Relaxed structures: Cccm SrGa2Te4(010) on P63mc ZnO(0001)A

1 cell of SrGa2Te4(010) on 8 of ZnO(0001)A, with [100] along [11-20]; the film is strained by −3.9% and −4.4% in the plane and +3.0% along its normal. The learned potential PET-MAD placed the film on the substrate, for up to three pairs of terminations. DFT then relaxed up to 6 Å on each side of the interface, with the rest of the substrate held and the rest of the film rigid, and the same atoms of each slab alone.

The interface (16 Ga, 72 O, 8 Sr, 32 Te and 72 Zn atoms), relaxed in r2SCAN+rVV10:
200
Lattice="6.4641 0 0 0 11.1961 0 0 0 60.48" pbc="T T F"
Zn 4.852 2.805 6.851
Zn 1.62 8.403 6.851
O 4.848 1.049 7.684
O 3.323 3.683 7.687
O 6.37 3.686 7.685
O 1.616 6.647 7.684
O 0.091 9.281 7.687
O 3.138 9.284 7.685
O 1.618 0.936 7.767
O 4.85 6.534 7.767
Zn 1.617 4.669 8.088
Zn 4.849 10.267 8.088
Zn 0.112 1.801 8.459
Zn 3.119 1.805 8.458
Zn 4.846 4.797 8.462
Zn 3.344 7.399 8.459
Zn 6.351 7.403 8.458
Zn 1.614 10.395 8.462
O 1.617 4.664 10.162
O 4.849 10.262 10.162
O 3.227 1.868 10.405
O 6.459 1.868 10.404
O 4.847 4.663 10.406
O 3.227 7.466 10.404
O 6.46 7.466 10.405
O 1.615 10.261 10.406
Zn 1.614 0.933 10.997
Zn 4.846 0.889 10.953
Zn 0.038 3.752 10.955
Zn 3.193 3.752 10.955
Zn 1.614 6.487 10.953
Zn 4.846 6.531 10.997
Zn 3.27 9.35 10.955
Zn 6.425 9.35 10.955
O 1.616 0.933 12.939
O 4.848 0.933 12.939
O 0 3.732 12.939
O 3.232 3.732 12.939
O 1.616 6.531 12.939
O 4.848 6.531 12.939
O 0 9.33 12.939
O 3.232 9.33 12.939
Zn 0 1.866 13.565
Zn 3.232 1.866 13.565
Zn 1.616 4.665 13.565
Zn 4.848 4.665 13.565
Zn 0 7.464 13.565
Zn 3.232 7.464 13.565
Zn 1.616 10.263 13.565
Zn 4.848 10.263 13.565
O 0 1.866 15.54
O 3.232 1.866 15.54
O 1.616 4.665 15.54
O 4.848 4.665 15.54
O 0 7.464 15.54
O 3.232 7.464 15.54
O 1.616 10.263 15.54
O 4.848 10.263 15.54
Zn 1.616 0.933 16.166
Zn 4.848 0.933 16.166
Zn 0 3.732 16.166
Zn 3.232 3.732 16.166
Zn 1.616 6.531 16.166
Zn 4.848 6.531 16.166
Zn 0 9.33 16.166
Zn 3.232 9.33 16.166
O 1.616 0.933 18.141
O 4.848 0.933 18.141
O 0 3.732 18.141
O 3.232 3.732 18.141
O 1.616 6.531 18.141
O 4.848 6.531 18.141
O 0 9.33 18.141
O 3.232 9.33 18.141
Zn 0 1.866 18.767
Zn 3.232 1.866 18.767
Zn 1.616 4.665 18.767
Zn 4.848 4.665 18.767
Zn 0 7.464 18.767
Zn 3.232 7.464 18.767
Zn 1.616 10.263 18.767
Zn 4.848 10.263 18.767
O 0 1.866 20.742
O 3.232 1.866 20.742
O 1.616 4.665 20.742
O 4.848 4.665 20.742
O 0 7.464 20.742
O 3.232 7.464 20.742
O 1.616 10.263 20.742
O 4.848 10.263 20.742
Zn 1.616 0.933 21.368
Zn 4.848 0.933 21.368
Zn 0 3.732 21.368
Zn 3.232 3.732 21.368
Zn 1.616 6.531 21.368
Zn 4.848 6.531 21.368
Zn 0 9.33 21.368
Zn 3.232 9.33 21.368
O 1.616 0.933 23.343
O 4.848 0.933 23.343
O 0 3.732 23.343
O 3.232 3.732 23.343
O 1.616 6.531 23.343
O 4.848 6.531 23.343
O 0 9.33 23.343
O 3.232 9.33 23.343
Zn 0 1.866 23.968
Zn 3.232 1.866 23.968
Zn 1.616 4.665 23.968
Zn 4.848 4.665 23.968
Zn 0 7.464 23.968
Zn 3.232 7.464 23.968
Zn 1.616 10.263 23.968
Zn 4.848 10.263 23.968
O 3.274 1.874 25.95
O 6.44 1.888 25.94
O 1.593 4.643 25.91
O 4.843 4.642 25.907
O 0.022 7.475 25.933
O 3.213 7.494 25.924
O 1.604 10.242 25.952
O 4.832 10.271 25.956
Zn 1.614 0.956 26.418
Zn 4.837 6.513 26.406
Zn 4.877 0.923 26.646
Zn 3.208 3.785 26.622
Zn 1.639 6.47 26.58
Zn 3.237 9.335 26.625
Zn 6.43 9.333 26.585
Zn 0.002 3.772 26.679
O 1.633 0.944 28.394
O 4.83 6.548 28.358
O 3.219 3.76 28.548
O 1.639 6.541 28.51
O 6.31 3.746 28.589
O 3.144 9.307 28.624
O 6.439 9.272 28.593
O 4.872 0.931 28.663
Zn 3.247 1.943 28.807
Zn 0.024 7.349 28.802
Zn 3.201 7.399 29.013
Zn 1.543 10.29 28.972
Zn 0.056 1.975 29.075
Zn 4.763 4.695 29.127
Sr 4.811 10.173 30.056
Te 4.343 6.386 31.333
Te 0.995 0.722 31.351
Te 4.228 2.822 33.217
Te 1.014 4.32 33.311
Ga 2.635 6.334 33.337
Te 1.058 8.409 33.278
Te 4.226 9.946 33.419
Ga 2.631 0.816 33.471
Ga 5.82 0.805 33.472
Ga 5.937 6.386 33.49
Te 0.966 0.791 35.515
Te 4.235 6.377 35.468
Sr 2.603 3.581 36.32
Sr 2.596 9.178 36.322
Te 4.194 0.78 37.24
Te 1.004 6.379 37.241
Ga 5.825 0.781 39.282
Te 0.984 2.819 39.328
Te 4.214 4.339 39.331
Ga 5.838 6.379 39.282
Te 4.217 8.42 39.328
Te 0.983 9.937 39.332
Ga 2.606 0.78 39.375
Ga 2.593 6.38 39.376
Te 4.237 0.782 41.416
Te 0.962 6.38 41.417
Sr 5.835 3.581 42.338
Sr 5.828 9.178 42.34
Te 0.962 0.78 43.258
Te 4.237 6.379 43.259
Ga 2.592 0.781 45.3
Te 4.216 2.819 45.345
Te 0.982 4.339 45.349
Ga 2.606 6.379 45.3
Te 0.985 8.42 45.346
Te 4.215 9.937 45.35
Ga 5.838 0.78 45.392
Ga 5.825 6.38 45.393
Te 1.004 0.782 47.434
Te 4.194 6.38 47.435
Sr 2.603 3.581 48.356
Sr 2.596 9.178 48.357
Te 4.246 0.783 49.261
Te 0.955 6.375 49.256
Te 1.067 2.743 51.217
Te 4.131 4.415 51.216
Ga 5.874 0.686 51.299
Ga 5.79 6.47 51.294
Ga 2.702 0.694 51.421
Ga 2.494 6.466 51.417
Te 4.158 8.448 51.38
Te 1.043 9.901 51.386
Te 4.348 0.702 53.493
Te 0.852 6.455 53.491
Sr 5.829 3.582 53.679

The strained slab of Cccm SrGa2Te4(010) alone (16 Ga, 8 Sr and 32 Te atoms), relaxed in r2SCAN+rVV10:
56
Lattice="6.4641 0 0 0 11.1961 0 0 0 35.84" pbc="T T F"
Sr 5.818 9.184 6.519
Te 0.852 0.853 6.748
Te 4.328 6.315 6.746
Ga 2.501 0.858 8.81
Ga 2.678 6.312 8.807
Ga 5.793 0.881 8.942
Te 4.151 2.85 8.852
Te 1.029 4.32 8.852
Ga 5.851 6.288 8.941
Te 1.031 8.346 9.026
Te 4.148 10.02 9.031
Te 0.961 0.787 10.973
Te 4.217 6.385 10.971
Sr 2.592 3.586 11.902
Sr 2.586 9.182 11.904
Te 4.183 0.785 12.822
Te 0.994 6.384 12.823
Ga 5.814 0.786 14.864
Te 0.974 2.824 14.91
Te 4.204 4.344 14.914
Ga 5.827 6.384 14.864
Te 4.206 8.425 14.911
Te 0.972 9.942 14.914
Ga 2.595 0.785 14.957
Ga 2.582 6.385 14.958
Te 4.226 0.787 16.999
Te 0.952 6.385 16.999
Sr 5.824 3.586 17.92
Sr 5.818 9.182 17.922
Te 0.951 0.785 18.84
Te 4.226 6.384 18.841
Ga 2.582 0.786 20.882
Te 4.206 2.824 20.928
Te 0.972 4.344 20.931
Ga 2.595 6.384 20.882
Te 0.974 8.425 20.928
Te 4.204 9.942 20.932
Ga 5.827 0.785 20.975
Ga 5.814 6.385 20.976
Te 0.994 0.787 23.016
Te 4.184 6.385 23.017
Sr 2.592 3.586 23.938
Sr 2.586 9.182 23.94
Te 4.235 0.788 24.843
Te 0.944 6.379 24.838
Te 1.057 2.747 26.799
Te 4.12 4.42 26.798
Ga 5.864 0.691 26.881
Ga 5.779 6.475 26.877
Ga 2.692 0.698 27.003
Ga 2.484 6.471 27
Te 4.147 8.453 26.962
Te 1.032 9.905 26.968
Te 4.337 0.706 29.075
Te 0.841 6.46 29.073
Sr 5.818 3.587 29.261

The interface (16 Ga, 72 O, 8 Sr, 32 Te and 72 Zn atoms), relaxed in r2SCAN+rVV10:
200
Lattice="6.4641 0 0 0 11.1961 0 0 0 60.48" pbc="T T F"
O 1.612 0.902 6.848
O 4.845 6.5 6.848
O 6.432 3.749 6.854
O 3.259 3.75 6.852
O 0.027 9.348 6.852
O 3.2 9.347 6.854
Zn 0.236 2.005 7.43
Zn 2.99 2.005 7.426
Zn 1.613 4.393 7.42
Zn 4.846 4.667 7.357
Zn 3.468 7.602 7.43
Zn 6.222 7.603 7.426
Zn 4.845 9.991 7.42
Zn 1.614 10.265 7.357
O 3.242 1.861 9.366
O 6.452 1.861 9.37
O 1.615 4.678 9.363
O 4.847 4.666 9.406
O 0.01 7.459 9.366
O 3.22 7.459 9.37
O 1.615 10.264 9.406
O 4.848 10.276 9.363
Zn 1.615 0.912 10.005
Zn 4.846 0.931 10.008
Zn 3.249 3.742 10.004
Zn 6.445 3.743 10.004
Zn 1.614 6.529 10.008
Zn 4.847 6.51 10.005
Zn 0.017 9.341 10.004
Zn 3.213 9.341 10.004
O 1.616 0.933 11.975
O 4.848 0.933 11.975
O 0 3.732 11.975
O 3.232 3.732 11.975
O 1.616 6.531 11.975
O 4.848 6.531 11.975
O 0 9.33 11.975
O 3.232 9.33 11.975
Zn 0 1.866 12.6
Zn 3.232 1.866 12.6
Zn 1.616 4.665 12.6
Zn 4.848 4.665 12.6
Zn 0 7.464 12.6
Zn 3.232 7.464 12.6
Zn 1.616 10.263 12.6
Zn 4.848 10.263 12.6
O 0 1.866 14.576
O 3.232 1.866 14.576
O 1.616 4.665 14.576
O 4.848 4.665 14.576
O 0 7.464 14.576
O 3.232 7.464 14.576
O 1.616 10.263 14.576
O 4.848 10.263 14.576
Zn 1.616 0.933 15.201
Zn 4.848 0.933 15.201
Zn 0 3.732 15.201
Zn 3.232 3.732 15.201
Zn 1.616 6.531 15.201
Zn 4.848 6.531 15.201
Zn 0 9.33 15.201
Zn 3.232 9.33 15.201
O 1.616 0.933 17.177
O 4.848 0.933 17.177
O 0 3.732 17.177
O 3.232 3.732 17.177
O 1.616 6.531 17.177
O 4.848 6.531 17.177
O 0 9.33 17.177
O 3.232 9.33 17.177
Zn 0 1.866 17.802
Zn 3.232 1.866 17.802
Zn 1.616 4.665 17.802
Zn 4.848 4.665 17.802
Zn 0 7.464 17.802
Zn 3.232 7.464 17.802
Zn 1.616 10.263 17.802
Zn 4.848 10.263 17.802
O 0 1.866 19.778
O 3.232 1.866 19.778
O 1.616 4.665 19.778
O 4.848 4.665 19.778
O 0 7.464 19.778
O 3.232 7.464 19.778
O 1.616 10.263 19.778
O 4.848 10.263 19.778
Zn 1.616 0.933 20.403
Zn 4.848 0.933 20.403
Zn 0 3.732 20.403
Zn 3.232 3.732 20.403
Zn 1.616 6.531 20.403
Zn 4.848 6.531 20.403
Zn 0 9.33 20.403
Zn 3.232 9.33 20.403
O 1.616 0.933 22.379
O 4.848 0.933 22.379
O 0 3.732 22.379
O 3.232 3.732 22.379
O 1.616 6.531 22.379
O 4.848 6.531 22.379
O 0 9.33 22.379
O 3.232 9.33 22.379
Zn 0 1.866 23.004
Zn 3.232 1.866 23.004
Zn 1.616 4.665 23.004
Zn 4.848 4.665 23.004
Zn 0 7.464 23.004
Zn 3.232 7.464 23.004
Zn 1.616 10.263 23.004
Zn 4.848 10.263 23.004
O 1.623 4.702 24.927
O 4.878 4.663 24.948
O 3.217 1.816 24.952
O 0.008 1.881 24.99
O 3.228 7.465 24.969
O 6.436 7.499 24.954
O 4.83 10.217 25.024
O 1.621 10.292 25.07
Zn 3.233 3.722 25.479
Zn 4.851 0.939 25.572
Zn 0.039 3.77 25.625
Zn 1.586 6.546 25.567
Zn 4.846 6.516 25.593
Zn 0.011 9.314 25.632
Zn 1.609 1.005 25.72
Zn 3.207 9.275 25.656
O 3.177 3.667 27.369
O 4.856 0.811 27.527
O 4.864 6.517 27.533
O 1.5 6.693 27.482
O 0.147 3.903 27.552
O 0.028 9.329 27.716
O 1.581 1.038 27.755
O 3.183 9.195 27.777
Zn 4.804 10.184 27.964
Zn 1.643 10.345 28.065
Zn 4.774 4.578 28.164
Zn 1.743 4.795 28.177
Zn 3.402 1.961 28.302
Zn 6.355 2.051 28.297
Zn 6.39 7.419 28.261
Zn 3.192 7.197 28.354
O 4.917 2.833 29.334
O 3.048 5.559 29.409
Sr 3.815 4.038 30.959
Te 5.726 6.793 31.025
Te 2.454 1.049 31.087
Ga 0.819 6.918 33.139
Te 2.419 8.936 33.127
Ga 0.84 1.154 33.172
Ga 4.052 6.975 33.242
Te 5.683 10.34 33.212
Ga 4.067 1.146 33.276
Te 5.719 3.195 33.426
Te 2.424 4.925 33.616
Te 2.419 1.222 35.313
Te 5.682 6.886 35.273
Sr 0.778 4.051 36.304
Sr 0.785 9.65 36.302
Te 5.65 1.252 37.223
Te 2.376 6.849 37.222
Ga 4.02 1.252 39.264
Te 2.399 3.293 39.311
Te 5.629 4.81 39.314
Ga 4.006 6.85 39.264
Te 5.63 8.888 39.31
Te 2.396 10.408 39.314
Ga 0.775 1.253 39.358
Ga 0.788 6.849 39.357
Te 5.608 1.253 41.399
Te 2.418 6.851 41.398
Sr 4.01 4.051 42.322
Sr 4.017 9.65 42.32
Te 2.418 1.252 43.241
Te 5.608 6.849 43.24
Ga 0.788 1.252 45.282
Te 5.631 3.293 45.328
Te 2.397 4.81 45.332
Ga 0.774 6.85 45.282
Te 2.398 8.888 45.328
Te 5.628 10.408 45.331
Ga 4.007 1.253 45.376
Ga 4.02 6.849 45.375
Te 2.376 1.253 47.417
Te 5.651 6.851 47.416
Sr 0.778 4.051 48.34
Sr 0.785 9.65 48.338
Te 5.601 1.248 49.238
Te 2.428 6.852 49.243
Te 5.713 8.812 51.199
Te 2.313 10.485 51.198
Ga 3.972 1.343 51.276
Ga 4.056 6.755 51.281
Ga 0.676 1.339 51.4
Te 2.34 3.321 51.362
Te 5.689 4.774 51.368
Ga 0.884 6.763 51.403
Te 5.498 1.328 53.473
Te 2.53 6.771 53.475
Sr 4.011 9.651 53.661
